Relaxed point defects in La3TaO7 (Cmcm)

Each is one defect in a periodic cell, named by the atoms that it adds and removes. Nearby atoms may have rearranged, and its site needn't be the most stable one. Unless it was free, the lattice is the bulk crystal's, which may come from another functional.

One O vacancy (La18O41Ta6), loosely relaxed in r2SCAN:
65
Lattice="5.5992 -3.7898 7.778 -5.5992 -3.7898 7.778 0 -7.5796 -7.778" pbc="T T T"
La 0.002 -7.354 -3.9
La -2.515 -9.821 -1.96
La 2.515 -9.818 -1.961
O -1.471 -7.742 -1.982
O 1.472 -7.742 -1.983
O 0.004 -3.338 -1.949
O -1.37 -5.286 -0.263
O 1.365 -5.292 -0.261
O -4.237 -8.985 -0.186
O 4.236 -8.991 -0.183
Ta 0.001 -11.369 0.008
La 0.002 -7.473 -0.015
Ta 0.001 -3.82 -0.017
O -1.396 -9.987 0.235
O 1.4 -9.989 0.236
O 0.001 -11.85 1.945
O -4.146 -11.173 1.931
O 4.141 -11.172 1.937
La -2.983 -9.119 1.948
La 2.983 -9.114 1.947
O -1.444 -7.366 1.944
O 1.443 -7.365 1.947
La -2.54 -5.291 1.948
La 2.54 -5.29 1.944
O -0.001 -4.329 1.941
O -1.415 -10.028 3.645
O -4.2 -6.19 3.605
O 4.199 -6.192 3.604
O -1.442 -2.506 3.607
O 1.443 -2.507 3.606
O 1.409 -10.022 3.651
Ta -0.002 -11.379 3.909
La -0.001 -7.442 3.909
Ta 0 -3.812 3.878
O -1.374 -12.833 4.139
O 1.377 -12.824 4.146
O -4.237 -8.99 4.076
O 4.236 -8.988 4.079
O -1.369 -5.275 4.149
O 1.368 -5.277 4.148
La -2.525 -9.824 5.839
La 2.525 -9.825 5.839
O 1.478 -7.753 5.849
La -3.079 -6.033 5.84
La 3.079 -6.034 5.842
O 0.002 -3.338 5.822
O -0.015 -10.926 5.853
O -1.476 -7.752 5.852
O -4.125 -3.947 5.857
O 4.122 -3.948 5.851
O -1.386 -5.219 7.526
O 1.386 -5.221 7.527
La -0.005 -14.933 7.772
La 0.005 -7.469 7.785
Ta 0 -11.322 7.863
O -1.404 -9.982 8.069
O 1.397 -9.977 8.067
O -4.145 -6.319 8.06
O 4.155 -6.307 8.057
O -1.439 -7.374 9.727
O 1.443 -7.375 9.729
La -2.572 -5.324 9.725
La 2.57 -5.328 9.726
Ta 0 -11.32 11.584
La 0.002 -7.468 11.679

One O vacancy (La18O41Ta6, charge -2, atomic moments summing to 1.3 μB), relaxed in r2SCAN:
65
Lattice="5.5992 -3.7898 7.778 -5.5992 -3.7898 7.778 0 -7.5796 -7.778" pbc="T T T"
La -0.01 -7.201 -3.908
O 1.473 -7.747 -2.066
La -2.481 -9.835 -1.977
La 2.486 -9.842 -1.983
O -1.474 -7.735 -2.043
O 0.012 -3.277 -1.885
O -1.365 -5.368 -0.284
O 1.336 -5.408 -0.283
O -4.214 -8.862 -0.14
O 4.204 -8.862 -0.14
Ta -0.001 -3.88 -0.076
La 0.001 -7.511 -0.028
O -1.371 -9.945 0.191
O 1.36 -9.923 0.188
O 0.015 -11.842 1.923
O -4.15 -11.199 1.916
O 4.132 -11.177 1.922
La -2.917 -9.166 1.945
La 2.904 -9.15 1.948
La -2.545 -5.298 1.928
La 2.531 -5.259 1.925
O -1.437 -7.378 1.954
O 1.439 -7.355 1.952
O -0.02 -4.41 1.959
O -1.459 -10.127 3.639
O -4.228 -6.018 3.643
O 4.233 -6.011 3.639
O 1.498 -2.607 3.567
O -1.442 -2.536 3.585
O 1.405 -10.061 3.65
La 0.01 -7.384 3.924
Ta -0.002 -3.844 3.854
Ta -0.001 -11.419 4
O -4.227 -8.878 4.01
O 4.218 -8.869 4.014
O -1.364 -12.889 4.144
O 1.394 -12.856 4.151
O -1.385 -5.288 4.171
O 1.366 -5.314 4.168
O -0.012 -10.89 5.832
O -1.486 -7.759 5.816
O 1.492 -7.755 5.83
La -3.148 -6.083 5.835
La 3.158 -6.084 5.827
O 0.009 -3.334 5.796
La -2.469 -9.866 5.871
La 2.453 -9.869 5.87
O -4.118 -3.934 5.935
O 4.123 -3.936 5.925
O -1.414 -5.168 7.503
O 1.434 -5.159 7.5
La -0.009 -14.748 7.772
La -0.001 -7.614 7.786
Ta 0.007 -3.821 7.791
O -1.373 -9.796 8.039
O 1.36 -9.796 8.033
O -4.048 -6.531 8.129
O 4.111 -6.446 8.112
Ta -0.005 -11.272 8.212
O -1.414 -7.369 9.725
O 1.442 -7.372 9.725
La -2.545 -5.343 9.725
La 2.563 -5.344 9.72
Ta 0 -11.267 11.228
La 0.001 -7.579 11.674

One O vacancy (La18O41Ta6, charge -4), loosely relaxed in r2SCAN:
65
Lattice="5.5992 -3.7898 7.778 -5.5992 -3.7898 7.778 0 -7.5796 -7.778" pbc="T T T"
La 0.001 -7.08 -3.917
O -1.469 -7.74 -2.082
O 1.469 -7.739 -2.079
La -2.474 -9.836 -1.985
La 2.475 -9.836 -1.985
O 0 -3.253 -1.803
O -1.348 -5.43 -0.284
O 1.348 -5.43 -0.284
O -4.178 -8.803 -0.175
O 4.178 -8.804 -0.175
La -0.001 -7.521 -0.027
Ta 0.001 -3.932 -0.035
O -1.356 -9.929 0.171
O 1.361 -9.935 0.172
O -0.002 -11.849 1.91
O -4.139 -11.219 1.917
O 4.143 -11.222 1.918
La -2.967 -9.146 1.936
La 2.971 -9.15 1.936
O -1.425 -7.393 1.944
O 1.426 -7.397 1.944
La -2.66 -5.373 1.937
La 2.662 -5.376 1.936
O 0.003 -4.465 1.972
O -1.43 -10.085 3.62
O 1.436 -10.091 3.621
O -1.48 -2.627 3.579
O 1.475 -2.617 3.582
O -4.248 -5.923 3.715
O 4.251 -5.924 3.716
Ta 0.002 -3.9 3.842
La 0.001 -7.409 3.906
Ta 0.001 -11.405 3.978
O -4.195 -8.824 4.03
O 4.196 -8.825 4.028
O -1.387 -12.861 4.145
O 1.384 -12.864 4.147
O -1.372 -5.344 4.179
O 1.375 -5.341 4.18
O -0.001 -10.854 5.78
O -1.494 -7.753 5.805
O 1.497 -7.754 5.803
La -3.19 -6.105 5.847
La 3.192 -6.105 5.846
O 0.001 -3.357 5.791
La -2.438 -9.88 5.859
La 2.44 -9.882 5.86
O -4.112 -3.919 5.969
O 4.112 -3.92 5.971
O -1.432 -5.162 7.503
O 1.427 -5.168 7.504
La 0.001 -14.629 7.786
La 0.001 -7.611 7.766
Ta 0 -3.822 7.782
O -1.351 -9.707 7.969
O 1.351 -9.706 7.97
O -4.058 -6.546 8.156
O 4.057 -6.548 8.157
Ta 0.001 -11.234 8.31
O -1.413 -7.369 9.734
O 1.413 -7.368 9.735
La -2.575 -5.373 9.726
La 2.575 -5.372 9.727
Ta 0 -11.237 11.123
La 0 -7.586 11.7

One O vacancy (La18O41Ta6, charge -3, atomic moments summing to 0.6 μB), loosely relaxed in r2SCAN:
65
Lattice="5.5992 -3.7898 7.778 -5.5992 -3.7898 7.778 0 -7.5796 -7.778" pbc="T T T"
La -0.019 -7.162 -3.903
O 1.475 -7.748 -2.078
La -2.476 -9.84 -1.978
La 2.479 -9.846 -1.991
O -1.477 -7.735 -2.041
O 0.01 -3.268 -1.845
O -1.367 -5.381 -0.28
O 1.338 -5.423 -0.285
O -4.214 -8.854 -0.129
O 4.203 -8.855 -0.144
Ta -0.015 -3.901 -0.055
La 0.005 -7.513 -0.023
O -1.368 -9.949 0.178
O 1.352 -9.915 0.173
O 0.021 -11.843 1.916
O -4.168 -11.221 1.918
O 4.126 -11.18 1.927
La -2.932 -9.179 1.944
La 2.936 -9.129 1.94
O 1.441 -7.351 1.948
La -2.661 -5.406 1.937
La 2.553 -5.265 1.925
O -1.411 -7.41 1.952
O -0.026 -4.432 1.965
O -1.47 -10.141 3.643
O 1.394 -10.048 3.64
O 4.246 -5.974 3.636
O 1.505 -2.635 3.565
O -1.431 -2.53 3.594
O -4.244 -5.94 3.714
Ta -0.015 -3.867 3.843
La 0.014 -7.388 3.914
Ta 0.002 -11.416 3.993
O -4.235 -8.869 3.994
O 4.212 -8.864 4.012
O -1.364 -12.891 4.142
O 1.404 -12.851 4.149
O -1.387 -5.301 4.179
O 1.367 -5.325 4.168
O -0.01 -10.883 5.81
O -1.493 -7.767 5.81
O 1.498 -7.74 5.809
La 3.184 -6.098 5.814
O 0.008 -3.346 5.792
La -2.44 -9.888 5.89
La 2.447 -9.86 5.851
La -3.169 -6.092 5.855
O 4.118 -3.935 5.928
O -4.115 -3.924 5.968
O -1.414 -5.169 7.504
O 1.443 -5.156 7.497
La -0.021 -14.716 7.774
La 0.005 -7.609 7.775
Ta 0.012 -3.822 7.786
O -1.357 -9.761 8.043
O 1.347 -9.721 7.965
O 4.117 -6.436 8.117
O -4.036 -6.566 8.154
Ta 0.016 -11.257 8.276
O -1.404 -7.356 9.724
O 1.443 -7.374 9.726
La 2.579 -5.365 9.719
La -2.551 -5.348 9.729
Ta 0.015 -11.256 11.161
La 0.005 -7.585 11.68

One O vacancy (La18O41Ta6, charge -1, atomic moments summing to 0.7 μB), loosely relaxed in r2SCAN:
65
Lattice="5.5992 -3.7898 7.778 -5.5992 -3.7898 7.778 0 -7.5796 -7.778" pbc="T T T"
La -0.003 -7.318 -3.901
La -2.493 -9.838 -1.984
La 2.497 -9.838 -1.984
O -1.477 -7.745 -2.014
O 1.479 -7.744 -2.02
O 0 -3.33 -1.948
O -1.365 -5.333 -0.277
O 1.358 -5.342 -0.278
O -4.237 -8.929 -0.135
O 4.235 -8.932 -0.149
Ta -0.003 -3.843 -0.077
La 0 -7.482 -0.035
O -1.384 -9.967 0.198
O 1.384 -9.964 0.199
O 0.001 -11.832 1.936
O -4.156 -11.187 1.924
O 4.152 -11.181 1.926
La -2.926 -9.157 1.946
La 2.934 -9.147 1.943
O -1.438 -7.37 1.937
O 1.441 -7.362 1.941
La -2.555 -5.306 1.927
La 2.542 -5.282 1.924
O -0.005 -4.36 1.935
O 4.24 -6.059 3.618
O -4.244 -6.043 3.637
O -1.443 -2.512 3.59
O 1.452 -2.527 3.588
O -1.411 -10.043 3.661
O 1.412 -10.043 3.658
Ta -0.002 -3.828 3.846
La -0.005 -7.419 3.91
Ta 0.002 -11.407 3.976
O -4.245 -8.937 4.016
O 4.241 -8.936 4.028
O -1.385 -12.839 4.137
O 1.386 -12.84 4.141
O -1.377 -5.28 4.143
O 1.372 -5.284 4.142
La 2.49 -9.846 5.848
O -1.485 -7.751 5.827
O 1.486 -7.747 5.816
La -3.114 -6.052 5.827
La 3.116 -6.052 5.82
O 0 -3.345 5.8
O -0.004 -10.932 5.864
La -2.485 -9.848 5.857
O -4.12 -3.937 5.898
O 4.123 -3.94 5.884
O -1.406 -5.194 7.513
O 1.406 -5.196 7.512
La -0.005 -14.859 7.757
La 0.007 -7.559 7.775
Ta 0.002 -3.812 7.784
O -1.362 -9.845 8.041
O 1.354 -9.824 8.022
Ta 0.005 -11.299 8.053
O -4.115 -6.397 8.072
O 4.134 -6.368 8.064
O -1.43 -7.37 9.719
O 1.444 -7.37 9.718
La -2.558 -5.339 9.72
La 2.559 -5.336 9.719
Ta 0.001 -11.302 11.382
La 0.007 -7.564 11.667

One O vacancy (La18O41Ta6, charge +1, atomic moments summing to 0.4 μB), relaxed in r2SCAN:
65
Lattice="5.5992 -3.7898 7.778 -5.5992 -3.7898 7.778 0 -7.5796 -7.778" pbc="T T T"
La -0.08 -7.698 -3.918
O 1.42 -7.673 -2.045
O 0.123 -3.398 -1.99
La -2.6 -9.845 -1.923
La 2.471 -9.781 -1.944
O -1.501 -7.802 -1.876
O 3.912 -8.564 -0.366
O -1.33 -5.211 -0.254
O 1.457 -5.199 -0.229
Ta -0.039 -11.36 -0.001
La 0.057 -7.438 -0.03
Ta 0.037 -3.795 0.004
La 0.054 -0.14 0.006
O 1.255 -9.88 0.226
O -1.609 -10.223 0.33
O 4.086 -11.221 1.841
La 3.015 -9.145 1.896
La -3.119 -9.018 1.915
O -1.354 -7.442 1.896
La -2.528 -5.394 1.943
O 0.034 -4.247 1.937
O 0.043 -11.843 1.958
O -4.192 -11.137 2.008
O 1.542 -7.343 1.966
La 2.601 -5.269 1.959
O -3.907 -6.836 3.525
O 1.387 -9.897 3.632
O 4.315 -6.1 3.643
O -1.426 -2.398 3.634
O 1.337 -2.337 3.639
O -1.422 -9.952 3.651
Ta 0.012 -11.292 3.881
La 0.015 -7.609 3.871
Ta 5.519 -7.559 3.869
Ta -0.012 -3.786 3.886
O 1.375 -12.756 4.148
O -1.372 -5.228 4.109
O -1.394 -12.71 4.17
O 4.278 -9.046 4.151
O 1.431 -5.128 4.162
O -4.138 -4.048 5.721
O 0.086 -10.848 5.838
O -1.455 -7.811 5.8
La -3.013 -6.096 5.796
O -0.077 -3.316 5.84
La 2.575 -9.811 5.851
O 1.49 -7.739 5.883
La 3.008 -5.966 5.856
O 4.119 -3.884 5.89
La -2.407 -9.937 5.96
O 1.155 -12.974 7.521
O -1.326 -5.324 7.524
O 1.415 -5.147 7.531
Ta 0.002 -11.378 7.791
La -0.053 -7.475 7.79
O 4.229 -6.208 7.979
O -4.213 -6.127 8.013
O 1.616 -10.293 8.103
O -1.167 -9.741 8.062
O -0.153 -11.904 9.703
La 2.53 -5.381 9.717
La -2.54 -5.198 9.712
O 1.442 -7.472 9.764
O -1.499 -7.279 9.784
La -0.075 -7.272 11.721

One O vacancy (La18O41Ta6, charge +2), relaxed in HSE06:
65
Lattice="5.5992 -3.7898 7.778 -5.5992 -3.7898 7.778 0 -7.5796 -7.778" pbc="T T T"
La -0.115 -7.837 -3.94
O 1.431 -7.58 -2.11
La 2.479 -9.714 -1.961
O -0.025 -3.351 -1.975
La -2.614 -9.864 -1.946
O -1.508 -7.82 -1.888
O 3.896 -8.503 -0.369
O 1.489 -5.114 -0.26
O -1.303 -5.243 -0.241
La 0.07 -7.427 -0.063
Ta -0.044 -11.357 -0.011
Ta 0.018 -3.77 -0.011
La 0.056 -0.126 0.013
O 1.261 -9.869 0.178
O -1.587 -10.163 0.28
O 4.075 -11.246 1.836
La -3.052 -9.034 1.848
La 2.987 -9.176 1.852
O -1.34 -7.435 1.876
O 1.567 -7.35 1.936
La -2.465 -5.381 1.885
La 2.599 -5.274 1.94
O 0.019 -4.238 1.927
O 0.031 -11.777 1.954
O -4.173 -11.087 2.089
O -1.419 -2.407 3.649
O 1.329 -2.364 3.646
O -1.402 -9.915 3.69
O 1.405 -9.886 3.651
O -3.877 -7.374 3.711
O 4.359 -6.006 3.658
Ta 0.02 -11.274 3.876
La 0.032 -7.602 3.872
Ta 5.426 -7.53 3.864
Ta -0.013 -3.83 3.885
O -1.392 -12.683 4.146
O 1.362 -12.748 4.131
O -1.403 -5.239 4.079
O 1.407 -5.169 4.129
O 4.396 -9.094 4.151
O -4.144 -4.067 5.699
O 0.109 -10.858 5.847
O -1.415 -7.776 5.831
La -3.02 -6.112 5.821
O -0.065 -3.358 5.826
La 2.578 -9.812 5.866
O 1.535 -7.732 5.89
La 2.993 -5.918 5.889
O 4.097 -3.833 5.928
La -2.349 -9.904 5.985
O -1.357 -5.286 7.536
O 1.127 -12.987 7.555
O 1.383 -5.16 7.568
Ta 0.006 -11.369 7.79
La -0.041 -7.451 7.805
O -1.132 -9.709 8.047
O 4.183 -6.232 8.007
O -4.252 -6.09 7.999
O 1.643 -10.327 8.117
O -0.215 -11.837 9.713
La 2.519 -5.411 9.723
La -2.556 -5.207 9.721
O 1.455 -7.52 9.803
O -1.516 -7.269 9.777
La -0.099 -7.246 11.73

One O vacancy (La18O41Ta6, charge +1, atomic moments summing to 0.4 μB), relaxed in HSE06:
65
Lattice="5.5992 -3.7898 7.778 -5.5992 -3.7898 7.778 0 -7.5796 -7.778" pbc="T T T"
La -0.066 -7.693 -3.917
O 1.435 -7.654 -2.04
O 0.124 -3.429 -1.989
La -2.597 -9.83 -1.928
La 2.474 -9.759 -1.94
O -1.499 -7.79 -1.877
O 3.917 -8.567 -0.346
O -1.324 -5.215 -0.236
O 1.46 -5.199 -0.208
Ta -0.043 -11.36 0
La 0.06 -7.432 -0.031
Ta 0.038 -3.796 0.002
La 0.062 -0.145 0.005
O 1.252 -9.879 0.209
O -1.608 -10.218 0.307
O 4.092 -11.227 1.841
La 3.015 -9.158 1.898
La -3.115 -9.041 1.908
O -1.364 -7.458 1.89
La -2.538 -5.412 1.937
O 0.034 -4.215 1.935
O 0.038 -11.813 1.958
O -4.174 -11.153 2.005
O 1.542 -7.358 1.968
La 2.6 -5.289 1.966
O -3.916 -6.84 3.532
O 1.384 -9.9 3.648
O -1.42 -9.953 3.671
O 4.31 -6.102 3.668
O -1.418 -2.389 3.651
O 1.334 -2.335 3.663
Ta 0.011 -11.295 3.881
La 0.01 -7.617 3.868
Ta 5.512 -7.554 3.873
Ta -0.014 -3.785 3.887
O 1.37 -12.761 4.131
O -1.389 -12.717 4.148
O 4.275 -9.044 4.135
O -1.373 -5.227 4.089
O 1.425 -5.126 4.144
O -4.129 -4.036 5.719
O 0.082 -10.874 5.838
O -1.458 -7.798 5.801
La -3.016 -6.089 5.787
O -0.078 -3.347 5.84
La 2.576 -9.798 5.852
O 1.491 -7.729 5.884
La 2.989 -5.942 5.86
O 4.111 -3.869 5.893
La -2.398 -9.919 5.964
O 1.158 -12.971 7.541
O -1.324 -5.33 7.54
O 1.412 -5.145 7.553
Ta 0.002 -11.378 7.792
La -0.056 -7.474 7.793
O -1.168 -9.74 8.047
O 4.234 -6.207 7.956
O -4.213 -6.13 7.99
O 1.607 -10.282 8.081
O -0.153 -11.876 9.708
La 2.541 -5.389 9.72
La -2.542 -5.228 9.709
O 1.451 -7.472 9.761
O -1.505 -7.299 9.788
La -0.075 -7.267 11.724

One O vacancy (La18O41Ta6, atomic moments summing to 1.1 μB), loosely relaxed in HSE06:
65
Lattice="5.5992 -3.7898 7.778 -5.5992 -3.7898 7.778 0 -7.5796 -7.778" pbc="T T T"
La -0.083 -7.713 -3.91
O 1.423 -7.671 -2.041
La -2.595 -9.851 -1.92
La 2.463 -9.779 -1.942
O 0.069 -3.336 -1.918
O -1.508 -7.798 -1.846
O 3.904 -8.544 -0.375
O -1.329 -5.204 -0.233
O 1.449 -5.189 -0.209
La 0.07 -7.382 -0.032
Ta 0.031 -3.766 -0.014
La 0.058 -0.154 0.012
O 1.242 -9.886 0.211
O -1.644 -10.298 0.327
O 4.082 -11.224 1.836
La 3.028 -9.15 1.89
La -3.141 -9.036 1.913
O -1.37 -7.468 1.87
O 0.044 -11.83 1.956
O -4.192 -11.143 2.02
O 1.539 -7.358 1.978
La -2.535 -5.407 1.951
La 2.651 -5.3 1.987
O 0.03 -4.224 1.955
O -3.894 -6.796 3.513
O 1.385 -9.913 3.633
O -1.417 -9.958 3.659
O 4.331 -6.053 3.697
O -1.417 -2.378 3.665
O 1.324 -2.314 3.668
Ta 0.011 -11.318 3.886
La 0.005 -7.66 3.858
Ta 5.564 -7.643 3.889
Ta -0.004 -3.794 3.87
O 1.372 -12.763 4.14
O -1.388 -12.729 4.14
O 4.301 -9.11 4.129
O -1.369 -5.219 4.108
O 1.461 -5.076 4.173
O -4.13 -4.05 5.725
O 0.071 -10.86 5.817
La 2.568 -9.803 5.845
O -1.446 -7.804 5.782
O 1.505 -7.73 5.848
La -3.032 -6.116 5.781
La 3.076 -5.979 5.835
O -0.089 -3.335 5.847
O 4.125 -3.857 5.918
La -2.417 -9.922 5.956
O 1.184 -12.942 7.521
O -1.303 -5.362 7.532
O 1.419 -5.142 7.543
Ta -0.01 -11.369 7.804
La -0.034 -7.489 7.773
Ta -0.037 -3.8 7.768
O -1.192 -9.705 8.016
O 4.218 -6.182 8.023
O -4.213 -6.106 8.023
O 1.561 -10.205 8.056
O -0.194 -11.852 9.656
La 2.531 -5.4 9.715
La -2.53 -5.208 9.696
O 1.448 -7.48 9.764
O -1.494 -7.283 9.775
La -0.084 -7.327 11.717

One O vacancy (La18O41Ta6, charge -1, atomic moments summing to 0.8 μB), loosely relaxed in HSE06:
65
Lattice="5.5992 -3.7898 7.778 -5.5992 -3.7898 7.778 0 -7.5796 -7.778" pbc="T T T"
La -0.035 -7.734 -3.918
Ta 0.011 -3.842 -3.859
O 1.473 -7.697 -1.966
La -2.574 -9.864 -1.945
La 2.534 -9.798 -1.947
O -1.472 -7.795 -1.871
O -0.036 -3.297 -1.893
O -4.305 -9.134 -0.288
O 4.147 -8.94 -0.259
O -1.353 -5.219 -0.227
O 1.403 -5.173 -0.231
La 0.043 -7.324 -0.049
Ta -0.007 -3.725 -0.002
O -1.534 -10.201 0.291
O 1.386 -10.02 0.253
O 4.116 -11.207 1.911
La -3.115 -9.059 1.861
La 3.086 -9.13 1.947
O -1.425 -7.414 1.915
O 1.513 -7.392 1.918
La -2.553 -5.352 1.947
O 0.031 -11.84 1.965
O -4.148 -11.157 1.986
La 2.587 -5.314 1.959
O 0.002 -4.241 1.963
O -1.351 -9.885 3.636
O -4.262 -6.084 3.619
O 4.186 -6.065 3.645
O 1.403 -9.897 3.651
O -1.39 -2.351 3.657
O 1.361 -2.341 3.663
La 0.011 -7.747 3.832
Ta 0.01 -11.363 3.898
Ta -0.007 -3.811 3.88
O -1.435 -5.14 4.138
O 1.427 -12.699 4.154
O -1.455 -12.626 4.163
O 4.354 -9.09 4.17
O 1.405 -5.139 4.157
O 0.041 -10.872 5.837
La -2.473 -9.828 5.831
O -1.411 -7.758 5.797
O 1.502 -7.777 5.842
La -3.097 -6.125 5.77
La 3.058 -6.029 5.824
O -4.142 -4.017 5.804
O 4.124 -3.939 5.844
La 2.554 -9.849 5.853
O -0.024 -3.326 5.85
O -1.331 -5.325 7.547
O 1.373 -5.245 7.537
La 0.02 -15.114 7.745
La -0.037 -7.421 7.732
Ta -0.006 -11.379 7.804
Ta -0.007 -3.794 7.768
O -1.308 -9.878 7.997
O -4.224 -6.133 8.038
O 1.56 -10.206 8.066
O 4.158 -6.194 8.056
O -0.068 -11.827 9.695
O -1.481 -7.351 9.74
O 1.457 -7.425 9.696
La -2.526 -5.268 9.706
La 2.518 -5.344 9.723
La -0.011 -7.795 11.625

One O vacancy (La18O41Ta6, charge -2), loosely relaxed in HSE06:
65
Lattice="5.5992 -3.7898 7.778 -5.5992 -3.7898 7.778 0 -7.5796 -7.778" pbc="T T T"
La -0.032 -7.723 -3.912
Ta 0.055 -3.887 -3.859
O 1.473 -7.703 -1.958
La -2.579 -9.891 -1.947
La 2.527 -9.811 -1.94
O -1.471 -7.81 -1.858
O -0.009 -3.299 -1.883
O -4.301 -9.159 -0.333
O 4.146 -8.954 -0.257
O -1.358 -5.209 -0.23
O 1.4 -5.158 -0.249
La 0.043 -7.299 -0.048
Ta -0.011 -3.705 -0.001
O -1.545 -10.238 0.297
O 1.391 -10.038 0.259
La -3.17 -9.018 1.827
O 4.117 -11.2 1.922
O -1.425 -7.405 1.909
O 1.513 -7.389 1.914
O 0.035 -11.846 1.968
O -4.158 -11.141 1.984
La 3.118 -9.108 1.969
La -2.544 -5.337 1.953
La 2.591 -5.305 1.957
O -0.003 -4.241 1.972
O -1.335 -9.875 3.633
O 1.406 -9.888 3.642
O -4.264 -6.087 3.605
O 4.175 -6.06 3.64
O -1.388 -2.346 3.658
O 1.362 -2.343 3.666
La 0.002 -7.749 3.827
Ta 0.013 -11.355 3.907
Ta -0.008 -3.817 3.879
O -1.44 -5.134 4.146
O 1.441 -12.688 4.151
O -1.459 -12.609 4.173
O 4.377 -9.127 4.193
O 1.403 -5.139 4.165
O 0.056 -10.858 5.823
La -2.469 -9.829 5.82
O -1.397 -7.754 5.792
O 1.509 -7.788 5.839
La -3.131 -6.165 5.776
La 3.079 -6.05 5.813
O -4.158 -4.037 5.794
O 4.122 -3.944 5.839
La 2.546 -9.871 5.855
O -0.024 -3.329 5.854
O 1.371 -5.252 7.53
O -1.324 -5.34 7.56
La 0.01 -15.12 7.743
La -0.036 -7.422 7.731
Ta -0.015 -11.388 7.81
Ta -0.005 -3.802 7.771
O -1.315 -9.844 7.989
O 1.564 -10.21 8.075
O 4.154 -6.156 8.056
O -4.242 -6.098 8.062
O -0.076 -11.821 9.695
O 1.459 -7.424 9.697
O -1.489 -7.336 9.745
La 2.512 -5.337 9.713
La -2.521 -5.239 9.708
La -0.016 -7.818 11.619

One interstitial H atom (HLa12O28Ta4, net moment 1 μB), relaxed in r2SCAN with the lattice free:
45
Lattice="-0.027 7.6365 0.0043 5.5514 11.4397 7.7516 5.5815 11.4309 -7.7603" pbc="T T T"
O 5.646 14.771 -5.841
O 4.219 9.124 -4.271
O 6.911 16.757 -4.159
Ta 5.581 15.255 -3.939
La 5.529 18.935 -3.948
O 4.112 13.987 -3.643
O 6.981 21.573 -3.583
La 2.499 5.359 -2.031
La 3.053 9.138 -2.044
O 4.07 11.255 -2.008
O 5.539 15.787 -1.973
La 8.06 16.795 -1.963
O 7.008 18.902 -1.953
La 8.58 20.629 -1.945
O 9.647 22.703 -1.926
O 1.364 9.895 -0.314
O 4.16 13.811 -0.334
O 6.878 21.437 -0.282
O 9.728 25.316 -0.31
Ta 0.12 3.717 -0.078
La 5.535 11.632 -0.069
Ta 5.503 15.29 -0.048
O 1.37 5.221 0.212
O 4.138 8.996 0.214
O 6.983 16.549 0.272
O 9.782 20.5 0.456
H 10.106 28.207 1.368
O 1.418 7.83 1.92
La 2.525 9.899 1.932
O 4.069 11.657 1.886
La 2.977 13.734 1.88
O 5.446 14.753 1.893
O 6.978 19.335 1.908
O 9.663 23.119 1.883
La 8.564 25.243 1.889
La 7.877 21.554 1.974
O 7.001 16.49 3.479
O 4.143 9.061 3.603
La 5.518 11.608 3.845
Ta 5.47 15.285 3.863
O 4.127 13.811 4.102
O 6.826 21.401 4.126
O 6.971 18.88 5.739
O 5.557 15.76 5.769
La 5.563 11.567 7.699

One interstitial He atom (HeLa18O42Ta6), relaxed in r2SCAN with the lattice free:
67
Lattice="-5.5898 -3.8351 -7.7658 5.5898 -3.8351 -7.7658 0 0.0009 23.2972" pbc="T T T"
La 0.005 -7.567 -11.645
O -1.374 -5.234 -8.026
O 1.385 -5.234 -8.026
La 0.005 -7.334 -7.79
La -2.583 -5.359 -5.83
La 2.594 -5.359 -5.83
O 0.005 -4.316 -5.839
O -4.13 -3.623 -5.832
O 4.141 -3.623 -5.832
O -1.4 -2.44 -4.172
O 1.411 -2.44 -4.172
La 0.005 -7.339 -3.861
Ta 0.005 -3.771 -3.911
O -1.371 -5.244 -3.638
O 1.381 -5.244 -3.638
O 0.005 -3.355 -1.959
La -2.52 -2.26 -1.959
La 2.53 -2.26 -1.959
O -4.118 -3.999 -1.882
O 4.128 -3.999 -1.882
O -1.373 -5.271 -0.258
O 1.383 -5.271 -0.258
La 0.005 -7.566 -0.017
Ta 0.005 -3.825 -0.007
O -1.399 -2.462 0.247
O 1.41 -2.462 0.247
La -2.566 -5.397 1.925
La 2.576 -5.397 1.925
O 0.005 -4.309 1.93
O -4.105 -3.592 1.94
O 4.115 -3.592 1.94
O -1.388 -2.437 3.632
O 1.398 -2.437 3.632
La 0.005 -7.539 3.866
Ta 0.005 -3.818 3.856
O -1.379 -5.259 4.108
O 1.389 -5.259 4.108
O -4.111 -3.986 5.779
O 4.122 -3.986 5.779
O 0.005 -3.395 5.824
La -2.503 -2.253 5.841
La 2.513 -2.253 5.841
O -1.347 -5.396 7.493
O 1.357 -5.396 7.493
La 0.005 -7.555 7.737
Ta 0.005 -3.918 7.742
O -1.478 -2.667 8.041
O 1.488 -2.667 8.041
La -2.512 -5.341 9.696
La 2.523 -5.341 9.696
O 0.005 -4.409 9.699
O -4.145 -3.629 9.685
O 4.155 -3.629 9.685
He 0.005 -1.708 9.699
O -1.481 -2.67 11.354
O 1.491 -2.67 11.354
Ta 0.005 -3.913 11.655
O -1.343 -5.399 11.902
O 1.353 -5.399 11.902
O -4.105 -4.008 13.546
O 4.115 -4.008 13.546
O 0.005 -3.375 13.574
La -2.528 -2.256 13.559
La 2.538 -2.256 13.559
Ta 0.005 -3.761 15.542
O -1.39 -2.412 15.775
O 1.4 -2.412 15.775
